Relaxed structures: Pt on AlGaSb2(001)

The contact is strained to fit the semiconductor's face, in one or more orientations, and the learned potential PET-MAD chose the terminations. DFT then relaxed each cell, with the semiconductor's middle held.

A periodic cell with two interfaces (Al11Ga9Pt33Sb16), relaxed in r2SCAN:
69
Lattice="4.3582 4.3582 0 -4.3582 4.3582 0 -0.1929 3.149 37.8144" pbc="T T T"
Sb -2.179 4.358 0
Sb 2.179 4.358 0
Al -2.179 6.537 1.544
Al 2.179 6.537 1.544
Sb 0 2.179 3.088
Sb 0 6.537 3.088
Ga 0 4.358 4.62
Ga 0 8.716 4.62
Sb -2.179 4.358 6.152
Sb 2.179 4.358 6.152
Al -2.175 6.497 7.677
Al 2.205 6.577 7.692
Sb 0.034 2.244 9.237
Sb 0.008 6.741 9.179
Ga 1.308 4.279 10.606
Pt -0.468 8.833 10.769
Pt 0.069 6.21 11.796
Sb -2.347 4.963 11.968
Ga 2.614 6.141 12.171
Pt -0.029 3.546 12.713
Sb -1.164 8.147 13.582
Pt 1.437 7.522 13.939
Pt -2.718 6.189 14.262
Ga 0.275 5.255 14.552
Al -0.711 2.464 14.916
Pt -0.036 9.068 15.977
Pt -1.62 4.476 16.16
Pt 0.965 3.429 16.445
Pt 1.821 6.021 16.383
Al -0.92 6.855 16.703
Pt 0.913 7.8 18.297
Pt -0.84 2.557 18.39
Pt 0.024 5.171 18.403
Pt -2.615 6.005 18.355
Pt -1.66 8.676 18.399
Pt 0.918 3.422 20.385
Pt -1.723 4.296 20.384
Pt 1.778 6.045 20.376
Pt -0.836 6.917 20.39
Pt 0.046 9.528 20.393
Pt 0.064 5.146 22.364
Pt -2.582 6.036 22.394
Pt 3.539 6.903 22.395
Pt 0.916 7.774 22.388
Pt -1.706 8.681 22.397
Pt -0.809 6.917 24.34
Pt -1.677 4.266 24.423
Pt 0.931 3.418 24.52
Pt 1.836 5.981 24.513
Pt 0.08 9.474 24.524
Al -0.016 5.329 26.075
Al 3.539 6.846 26.126
Al -1.52 8.405 26.319
Pt -2.423 6.067 26.471
Pt 1.047 7.657 26.574
Pt 0.557 3.685 27.862
Pt -0.121 9.652 28.272
Sb 1.634 6.002 28.531
Sb -1.594 5.241 28.806
Ga -0.305 7.736 29.902
Ga -0.164 2.665 30.145
Sb -2.372 7.507 31.662
Sb 1.986 7.507 31.662
Al -2.372 5.328 33.207
Al 1.986 5.328 33.207
Sb -0.193 5.328 34.751
Sb -0.193 9.686 34.751
Ga -0.193 3.149 36.283
Ga -0.193 7.507 36.283
